Relaxed structures: Pmna PdP2O6(010) on F-43m InP(100)

2 cells of PdP2O6(010) on 6 of InP(100), with [001] along [01-1]; the film is strained by +0.3% and −0.4% in the plane and −0.1% along its normal. The learned potential PET-MAD placed the film on the substrate, for up to three pairs of terminations. DFT then relaxed up to 6 Å on each side of the interface, with the rest of the substrate held and the rest of the film rigid, and the same atoms of each slab alone.

The interface (In48O120P88Pd20), relaxed in r2SCAN+rVV10:
276
Lattice="0 8.3241 0 -12.4861 -4.162 0 0 0 61.44" pbc="T T F"
In -8.325 0.005 6.788
In -0.001 0.005 6.788
In -4.163 4.167 6.788
P -8.323 -2.378 6.994
P -4.161 1.784 6.994
P -8.323 2.387 6.996
P 0.001 2.387 6.996
P 0.001 5.946 6.994
P -4.161 6.549 6.996
In -10.404 -2.082 8.549
In -6.246 -2.082 8.55
In -10.409 2.08 8.55
In -6.242 2.08 8.549
In -2.084 2.08 8.55
In -2.08 6.242 8.549
P -10.398 -0.002 10.037
P -6.25 -0.001 10.037
P -2.074 -0.002 10.037
P -10.412 4.161 10.037
P -6.236 4.16 10.037
P -2.088 4.161 10.037
In -8.324 0 11.5
In -4.162 0 11.5
In 0 0 11.5
In -8.324 4.162 11.5
In -4.162 4.162 11.5
In 0 4.162 11.5
P -8.324 -2.081 12.972
P -8.324 2.081 12.972
P -4.162 2.081 12.972
P 0 2.081 12.972
P -4.162 6.243 12.972
P 0 6.243 12.972
In -10.405 -2.081 14.443
In -6.243 -2.081 14.443
In -10.405 2.081 14.443
In -6.243 2.081 14.443
In -2.081 2.081 14.443
In -2.081 6.243 14.443
P -10.405 0 15.915
P -6.243 0 15.915
P -2.081 0 15.915
P -10.405 4.162 15.915
P -6.243 4.162 15.915
P -2.081 4.162 15.915
In -8.324 0 17.386
In -4.162 0 17.386
In 0 0 17.386
In -8.324 4.162 17.386
In -4.162 4.162 17.386
In 0 4.162 17.386
P -8.324 -2.081 18.858
P -8.324 2.081 18.858
P -4.162 2.081 18.858
P 0 2.081 18.858
P -4.162 6.243 18.858
P 0 6.243 18.858
In -10.405 -2.081 20.329
In -6.243 -2.081 20.329
In -10.405 2.081 20.329
In -6.243 2.081 20.329
In -2.081 2.081 20.329
In -2.081 6.243 20.329
P -10.405 0 21.801
P -6.243 0 21.801
P -2.081 0 21.801
P -10.405 4.162 21.801
P -6.243 4.162 21.801
P -2.081 4.162 21.801
In -8.324 0 23.272
In -4.162 0 23.272
In 0 0 23.272
In -8.324 4.162 23.272
In -4.162 4.162 23.272
In 0 4.162 23.272
P -12.46 -2.069 24.715
P -12.445 2.073 24.698
P -4.188 2.069 24.715
P -4.202 6.25 24.698
P -8.344 -2.083 24.774
P -8.305 2.082 24.774
In -2.08 6.243 26.119
In -2.081 2.079 26.17
In -10.445 -2.013 26.31
In -6.203 2.01 26.309
In -10.419 2.082 26.27
In -6.23 6.24 26.268
P -1.844 -0.019 27.549
P -2.315 4.179 27.547
P -6.366 -0.061 27.829
P -10.284 0.058 27.83
P -5.925 4.137 27.804
P -10.721 4.185 27.805
In -8.323 4.161 28.088
In -4.036 -0.217 28.713
In -0.127 4.373 28.719
O -0.535 6.184 29.933
O -3.62 6.289 29.918
O -3.702 1.167 30.36
O -0.465 2.986 30.363
O -1.547 0.013 30.835
O -2.623 4.135 30.836
P -3.3 5.549 31.175
P -0.871 6.926 31.184
P -2.788 0.791 31.485
P -1.382 3.359 31.487
O -2.087 6.236 31.94
O -2.084 2.074 32.101
O -12.254 3.044 32.135
O -4.414 5.278 32.114
O -3.362 -0.004 32.614
O -0.81 4.153 32.619
Pd -11.191 2.307 33.66
Pd -5.465 5.994 33.657
Pd -11.766 -0.453 33.86
Pd -4.892 0.43 33.858
O -10.301 -1.35 34.938
O -6.352 1.323 34.944
O -3.69 1.763 34.87
O -0.476 2.374 34.874
O -3.797 5.996 35.003
O -0.364 6.461 35.016
O -6.866 -2.127 35.059
O -9.781 2.094 35.052
O -8.326 4.147 35.298
O -8.326 -0.016 35.439
O -2.041 -0.037 35.358
O -2.124 4.172 35.358
P -3.033 1.02 36.006
P -1.135 3.115 36.01
P -9.457 -0.899 36.085
P -7.198 0.869 36.088
P -9.146 2.991 36.059
P -3.093 5.229 36.058
P -7.508 5.302 36.061
P -1.076 7.229 36.065
O -8.673 -2.142 36.711
O -7.985 2.11 36.713
O -2.085 2.067 36.745
O -2.087 6.229 36.806
O -3.833 0.296 37.046
O -9.945 3.693 37.104
O -0.339 3.837 37.055
O -3.836 4.432 37.094
O -6.716 4.6 37.112
O -0.339 8.025 37.107
O -10.044 -0.133 37.233
O -6.614 0.102 37.237
Pd -11.444 -1.052 38.316
Pd -5.209 1.018 38.315
Pd -11.444 3.11 38.316
Pd -5.209 5.18 38.315
O -10.063 -1.825 39.526
O -6.582 1.784 39.537
O -3.761 1.808 39.453
O -10.063 2.337 39.526
O -0.397 2.31 39.457
O -6.582 5.946 39.537
O -3.761 5.97 39.453
O -0.397 6.472 39.457
O -8.322 -0.023 39.839
O -2.082 -0.022 39.831
O -8.322 4.139 39.839
O -2.082 4.14 39.831
P -3.06 1.029 40.52
P -1.103 3.09 40.52
P -3.06 5.191 40.52
P -1.103 7.252 40.52
P -9.301 -1.053 40.555
P -7.347 1.009 40.562
P -9.301 3.109 40.555
P -7.347 5.171 40.562
O -8.327 -2.104 41.249
O -8.327 2.058 41.249
O -2.083 2.059 41.238
O -2.083 6.221 41.238
O -3.829 0.259 41.545
O -0.336 3.863 41.544
O -3.829 4.421 41.545
O -0.336 8.025 41.544
O -10.005 -0.267 41.617
O -6.646 0.221 41.625
O -10.005 3.895 41.617
O -6.646 4.383 41.625
Pd -11.444 -1.052 42.768
Pd -5.209 1.018 42.767
Pd -11.444 3.11 42.768
Pd -5.209 5.18 42.767
O -3.761 1.808 43.906
O -0.397 2.31 43.909
O -3.761 5.97 43.906
O -0.397 6.472 43.909
O -10.063 -1.825 43.978
O -6.582 1.784 43.99
O -10.063 2.337 43.978
O -6.582 5.946 43.99
O -8.322 -0.023 44.292
O -2.082 -0.022 44.283
O -8.322 4.139 44.292
O -2.082 4.14 44.283
P -9.301 -1.053 45.007
P -7.347 1.009 45.014
P -3.06 1.029 44.972
P -9.301 3.109 45.007
P -1.103 3.09 44.972
P -7.347 5.171 45.014
P -3.06 5.191 44.972
P -1.103 7.252 44.972
O -8.327 -2.104 45.701
O -8.327 2.058 45.701
O -2.083 2.059 45.691
O -2.083 6.221 45.691
O -3.829 0.259 45.998
O -0.336 3.863 45.997
O -3.829 4.421 45.998
O -0.336 8.025 45.997
O -10.005 -0.267 46.069
O -6.646 0.221 46.077
O -10.005 3.895 46.069
O -6.646 4.383 46.077
Pd -11.444 -1.052 47.22
Pd -5.209 1.018 47.219
Pd -11.444 3.11 47.22
Pd -5.209 5.18 47.219
O -10.063 -1.825 48.431
O -6.582 1.784 48.442
O -3.761 1.808 48.358
O -10.063 2.337 48.431
O -0.397 2.31 48.361
O -6.582 5.946 48.442
O -3.761 5.97 48.358
O -0.397 6.472 48.361
O -8.325 -0.02 48.709
O -8.325 4.142 48.709
O -2.081 -0.024 48.761
O -2.081 4.138 48.761
P -9.293 -1.051 49.448
P -3.067 1.03 49.444
P -9.293 3.111 49.448
P -1.09 3.089 49.449
P -3.067 5.192 49.444
P -1.09 7.251 49.449
P -7.358 1.01 49.455
P -7.358 5.172 49.455
O -8.328 -2.101 50.148
O -8.328 2.061 50.148
O -2.08 2.058 50.158
O -2.08 6.22 50.158
O -10.005 -0.235 50.487
O -6.654 0.196 50.502
O -3.815 0.326 50.531
O -0.35 3.796 50.538
O -10.005 3.927 50.487
O -6.654 4.358 50.502
O -3.815 4.488 50.531
O -0.35 7.958 50.538
Pd -11.338 -1.135 51.716
Pd -5.305 1.105 51.704
Pd -11.338 3.027 51.716
Pd -5.305 5.267 51.704
O -9.831 -1.927 52.637
O -9.831 2.235 52.637
O -6.791 1.861 52.681
O -6.791 6.023 52.681
O -8.323 -0.031 53.224
O -8.323 4.131 53.224
P -9.33 -1.104 53.861
P -7.32 1.032 53.888
P -9.33 3.059 53.861
P -7.32 5.194 53.888
O -8.335 -2.113 54.599
O -8.335 2.049 54.599
O -10.383 -0.51 54.678
O -6.307 0.427 54.742
O -10.383 3.652 54.678
O -6.307 4.589 54.742

The interface (In48O120P88Pd20), relaxed in r2SCAN+rVV10:
276
Lattice="0 8.3241 0 -12.4861 -4.162 0 0 0 64" pbc="T T F"
P -8.32 -2.136 7.631
P -12.482 2.026 7.631
P -4.158 2.026 7.631
In -9.93 -2.075 9.454
In -6.722 -2.071 9.464
In -10.884 2.091 9.464
In -5.768 2.087 9.454
In -2.56 2.091 9.464
In -1.606 6.25 9.454
P -10.405 0.005 10.862
P -6.248 0.008 10.865
P -2.081 0.005 10.862
P -10.41 4.17 10.865
P -6.243 4.167 10.862
P -2.086 4.17 10.865
In -8.328 0.025 12.361
In -4.164 -0.025 12.356
In -0.003 0.025 12.361
In -8.326 4.137 12.356
In -0.002 4.137 12.356
In -4.165 4.187 12.361
P -8.324 -2.081 13.825
P -8.324 2.081 13.825
P -4.162 2.081 13.825
P 0 2.081 13.825
P -4.162 6.243 13.825
P 0 6.243 13.825
In -10.405 -2.081 15.296
In -6.243 -2.081 15.296
In -10.405 2.081 15.296
In -6.243 2.081 15.296
In -2.081 2.081 15.296
In -2.081 6.243 15.296
P -10.405 0 16.768
P -6.243 0 16.768
P -2.081 0 16.768
P -10.405 4.162 16.768
P -6.243 4.162 16.768
P -2.081 4.162 16.768
In -8.324 0 18.239
In -4.162 0 18.239
In 0 0 18.239
In -8.324 4.162 18.239
In -4.162 4.162 18.239
In 0 4.162 18.239
P -8.324 -2.081 19.711
P -8.324 2.081 19.711
P -4.162 2.081 19.711
P 0 2.081 19.711
P -4.162 6.243 19.711
P 0 6.243 19.711
In -10.405 -2.081 21.182
In -6.243 -2.081 21.182
In -10.405 2.081 21.182
In -6.243 2.081 21.182
In -2.081 2.081 21.182
In -2.081 6.243 21.182
P -10.405 0 22.654
P -6.243 0 22.654
P -2.081 0 22.654
P -10.405 4.162 22.654
P -6.243 4.162 22.654
P -2.081 4.162 22.654
In -8.324 0 24.125
In -4.162 0 24.125
In 0 0 24.125
In -8.324 4.162 24.125
In -4.162 4.162 24.125
In 0 4.162 24.125
P -8.324 -2.081 25.597
P -8.324 2.081 25.597
P -4.162 2.081 25.597
P 0 2.081 25.597
P -4.162 6.243 25.597
P 0 6.243 25.597
In -10.417 -2.088 27.066
In -6.232 2.143 27.069
In -2.067 2.107 27.056
In -10.44 2.154 27.116
In -6.253 6.213 27.07
In -2.056 6.224 27.093
P -10.71 -0.019 28.488
P -1.962 0.043 28.519
P -6.279 0.019 28.566
P -1.931 4.135 28.555
P -6.249 4.182 28.662
P -10.514 4.25 28.652
In -8.563 0.354 29.593
In -4.093 -0.188 29.818
In -4.018 4.362 29.909
In -8.411 4.049 30.056
In -0.077 0.36 30.338
In -0.076 4.024 30.483
O -4.069 2.63 31.373
P -3.149 6.368 31.357
P -8.808 1.964 31.473
O -7.066 1.853 31.792
O -7.735 5.328 31.809
P -0.038 2.098 32.072
O -5.637 4.173 32.359
O -5.894 -0.211 32.462
P -4.508 3.098 32.745
O -4.192 6.286 32.696
P -6.954 4.819 32.989
P -6.571 1.132 33.054
P -5.211 -1.237 33.494
O -5.324 1.96 33.515
O -3.545 3.65 33.718
O -6.362 6.071 33.828
O -7.527 3.836 33.943
O -7.557 0.781 34.069
O -4.673 -0.457 34.616
Pd -2.521 2.651 35.244
Pd -9.156 1.422 35.273
Pd -8.924 4.299 35.405
Pd -2.986 7.227 35.653
O -10.699 1.559 36.536
O -4.146 2.017 36.531
O -10.307 -3.098 36.569
O -1.267 1.846 36.607
O -7.563 5.488 36.551
O -1.495 6.271 36.614
O -4.296 6.023 36.659
O -7.611 1.428 36.767
O -12.173 -0.405 36.929
O -5.947 -0.453 37.04
O -12.192 3.739 37.033
O -5.898 3.71 37.002
P -11.252 0.702 37.627
P -11.112 -3.638 37.703
P -4.995 -1.514 37.741
P -4.861 2.688 37.657
P -0.577 2.651 37.667
P -6.907 4.742 37.669
P -0.721 6.91 37.728
P -6.862 0.644 37.767
O -11.983 -2.468 38.346
O -12.3 1.629 38.404
O -5.776 1.623 38.425
O -5.968 5.779 38.456
O -10.416 -0.026 38.626
O -1.331 3.367 38.74
O -4.13 3.471 38.711
O -7.683 3.982 38.703
O -4.204 -0.751 38.758
O -7.573 -0.138 38.835
O -10.474 3.93 38.828
O -1.394 7.695 38.812
Pd -9.036 0.596 39.951
Pd -2.785 2.687 39.952
Pd -9.036 4.758 39.951
Pd -2.785 6.849 39.952
O -7.588 1.386 41.09
O -4.224 1.888 41.093
O -7.588 5.548 41.09
O -4.224 6.05 41.093
O -10.409 -2.8 41.174
O -10.409 1.362 41.174
O -1.404 1.915 41.163
O -1.404 6.077 41.163
O -12.149 -0.446 41.476
O -5.909 -0.444 41.467
O -12.149 3.716 41.476
O -5.909 3.718 41.467
P -11.173 -3.576 42.198
P -4.93 -1.494 42.156
P -11.173 0.586 42.198
P -6.887 0.607 42.156
P -4.93 2.668 42.156
P -0.641 2.686 42.191
P -6.887 4.769 42.156
P -0.641 6.848 42.191
O -12.153 -2.526 42.885
O -12.153 1.636 42.885
O -5.909 1.637 42.875
O -5.909 5.799 42.875
O -4.163 -0.721 43.181
O -7.656 -0.163 43.182
O -4.163 3.441 43.181
O -7.656 3.999 43.182
O -10.472 -0.201 43.261
O -1.345 3.473 43.254
O -10.472 3.961 43.261
O -1.345 7.635 43.254
Pd -9.036 0.596 44.403
Pd -2.785 2.687 44.404
Pd -9.036 4.758 44.403
Pd -2.785 6.849 44.404
O -7.588 1.386 45.542
O -4.224 1.888 45.545
O -7.588 5.548 45.542
O -4.224 6.05 45.545
O -10.409 -2.8 45.626
O -10.409 1.362 45.626
O -1.404 1.915 45.615
O -1.404 6.077 45.615
O -12.149 -0.446 45.928
O -5.909 -0.444 45.919
O -12.149 3.716 45.928
O -5.909 3.718 45.919
P -4.93 -1.494 46.608
P -6.887 0.607 46.608
P -4.93 2.668 46.608
P -0.641 2.686 46.644
P -6.887 4.769 46.608
P -0.641 6.848 46.644
P -11.173 -3.576 46.65
P -11.173 0.586 46.65
O -12.153 -2.526 47.337
O -12.153 1.636 47.337
O -5.909 1.637 47.327
O -5.909 5.799 47.327
O -4.163 -0.721 47.633
O -7.656 -0.163 47.634
O -4.163 3.441 47.633
O -7.656 3.999 47.634
O -10.472 -0.201 47.714
O -1.345 3.473 47.706
O -10.472 3.961 47.714
O -1.345 7.635 47.706
Pd -9.036 0.596 48.856
Pd -2.785 2.687 48.856
Pd -9.036 4.758 48.856
Pd -2.785 6.849 48.856
O -7.588 1.386 49.994
O -4.224 1.888 49.997
O -7.588 5.548 49.994
O -4.224 6.05 49.997
O -10.409 -2.8 50.078
O -10.409 1.362 50.078
O -1.404 1.915 50.067
O -1.404 6.077 50.067
O -12.151 -0.442 50.345
O -12.151 3.72 50.345
O -5.908 -0.446 50.397
O -5.908 3.716 50.397
P -11.185 -3.574 51.092
P -4.917 -1.495 51.086
P -11.185 0.588 51.092
P -6.893 0.607 51.081
P -4.917 2.667 51.086
P -0.633 2.688 51.085
P -6.893 4.769 51.081
P -0.633 6.851 51.085
O -12.154 -2.524 51.784
O -12.154 1.638 51.784
O -5.907 1.636 51.794
O -5.907 5.798 51.794
O -10.481 -0.226 52.138
O -1.345 3.505 52.124
O -10.481 3.935 52.138
O -1.345 7.667 52.124
O -4.177 -0.788 52.174
O -7.642 -0.096 52.167
O -4.177 3.374 52.174
O -7.642 4.066 52.167
Pd -9.132 0.683 53.34
Pd -9.132 4.845 53.34
Pd -2.678 2.605 53.352
Pd -2.678 6.767 53.352
O -10.618 -2.724 54.318
O -10.618 1.438 54.318
O -1.172 1.813 54.274
O -1.172 5.975 54.274
O -12.15 -0.453 54.86
O -12.15 3.709 54.86
P -11.147 -3.553 55.524
P -11.147 0.61 55.524
P -0.67 2.636 55.497
P -0.67 6.798 55.497
O -12.161 -2.535 56.235
O -12.161 1.627 56.235
O -1.723 3.23 56.314
O -1.723 7.392 56.314
O -10.133 0.005 56.378
O -10.133 4.167 56.378
